Relaxed structures: Zn0.1875Cd0.8125Se/Cd0.5Mg0.5S0.5Se0.1875Te0.3125 on InP(001)

Each layer is strained to the substrate's lattice, and an alloy is one quasirandom cell.

Bulk Cd0.5Mg0.5S0.5Se0.1875Te0.3125, strained in its (001) plane (8 Cd, 8 Mg, 8 S, 3 Se and 5 Te atoms), relaxed in r2SCAN+rVV10:
32
Lattice="8.3226 0 0 0 8.3226 0 0 0 12.4198" pbc="T T T"
Cd 4.07 8.309 0.537
Mg 0.122 0.185 0.682
Mg 4.108 4.156 0.799
Mg 0.001 3.99 0.972
S 6.182 4.1 2.194
Te 6.245 0.024 2.269
Se 2.075 0.107 2.309
S 2.105 4.091 2.261
Mg 2.049 6.18 3.532
Mg 6.245 6.011 3.677
Mg 2.142 2.197 3.852
Cd 6.189 2.219 3.984
Te 4.11 6.193 5.342
Se 0.093 2.218 5.432
S 4.062 2.203 5.369
Te 0.035 6.089 5.391
Cd 0.118 0.054 6.932
Cd 4.062 0.178 6.866
Cd 4.146 4.055 7.125
Mg 0.004 4.048 7.244
Te 6.219 0.07 8.608
S 2.058 4.146 8.595
S 6.255 4.086 8.568
Se 2.125 0.006 8.664
Mg 2.255 6.13 10.004
Cd 6.125 6.083 10.147
Cd 2.083 2.167 10.192
Cd 6.255 2.238 10.339
S 4.12 2.217 11.716
S 4.065 6.095 11.658
Te 0.096 6.162 11.704
S 0.05 2.183 11.752

A superlattice of the two layers (30 Cd, 14 Mg, 11 S, 29 Se, 8 Te and 4 Zn atoms), relaxed in r2SCAN:
96
Lattice="8.3226 0 0 0 8.3226 0 0 0 37.2801" pbc="T T T"
Cd 4.151 0.117 0.743
Zn 8.32 0.1 0.722
Cd 0.017 4.088 0.787
Cd 4.12 4.061 0.816
Se 1.946 0.049 2.227
Se 6.362 0.061 2.21
Se 2.053 4.141 2.421
Se 6.246 4.14 2.36
Cd 6.322 2.054 3.946
Cd 1.995 6.313 3.888
Cd 6.313 6.303 3.854
Cd 1.986 2.033 3.967
Se 4.159 2.074 5.428
Se 4.163 6.268 5.372
Se 8.305 6.256 5.613
Se 8.308 2.081 5.679
Cd 4.153 4.188 6.987
Zn 8.309 4.187 6.995
Cd 4.154 8.314 7.006
Zn 8.308 8.309 6.99
Se 1.954 0 8.441
Se 6.348 0 8.444
Se 1.953 4.173 8.465
Se 6.35 4.172 8.468
Cd 2.002 2.07 10.065
Cd 6.308 2.068 10.061
Cd 1.999 6.263 10.072
Cd 6.311 6.264 10.068
Se 4.158 2.072 11.577
Se 4.159 6.26 11.57
Se 8.313 1.96 11.774
Se 8.313 6.372 11.775
Cd 4.182 4.171 13.157
Cd 8.299 4.166 13.2
Cd 4.161 8.322 13.211
Zn 8.311 0.004 13.262
Se 2.093 4.183 14.737
Se 1.978 8.311 14.71
Se 6.335 8.309 14.729
Se 6.228 4.186 14.803
Cd 2.064 2.092 16.299
Cd 6.259 2.066 16.35
Cd 2.047 6.238 16.356
Cd 6.28 6.267 16.416
Se 4.141 2.165 17.908
Se 0.024 2.139 17.958
Se 4.14 6.153 17.96
Se 0.031 6.209 18.053
Cd 4.079 0.018 19.407
Mg 0.153 0.05 19.374
Mg 4.16 4.13 19.548
Mg 0.006 4.129 19.567
S 2.089 4.111 20.917
S 6.239 4.12 20.894
Te 6.315 0.021 21.025
Se 2.033 0.091 21.075
Mg 2.057 6.154 22.261
Mg 6.27 6.005 22.398
Mg 2.121 2.23 22.535
Cd 6.23 2.239 22.69
S 4.064 2.209 24.025
Te 4.125 6.186 24.036
Te 0.047 6.074 24.11
Se 0.115 2.225 24.152
Cd 4.052 0.188 25.536
Cd 0.11 0.049 25.63
Cd 4.149 4.042 25.805
Mg 0.013 4.043 25.952
S 6.257 4.074 27.247
Se 2.127 0.001 27.349
Te 6.201 0.058 27.291
S 2.066 4.149 27.276
Mg 2.261 6.126 28.68
Cd 6.127 6.067 28.83
Cd 2.081 2.17 28.863
Cd 6.243 2.229 29.016
S 4.061 6.054 30.329
S 0.048 2.186 30.413
S 4.111 2.217 30.39
Te 0.106 6.142 30.374
Cd 4.063 8.285 31.584
Mg 0.149 0.182 31.734
Mg 4.112 4.133 31.909
Mg 0.019 3.972 32.063
Te 6.25 0.003 33.276
S 6.199 4.078 33.28
Se 2.085 0.096 33.354
S 2.102 4.072 33.387
Mg 2.042 6.194 34.605
Mg 6.258 6.017 34.712
Mg 2.159 2.138 34.941
Cd 6.162 2.161 35.03
Te 4.125 6.21 36.364
Te 0.013 6.318 36.441
Se 0.066 2.009 36.464
S 4.072 2.118 36.455
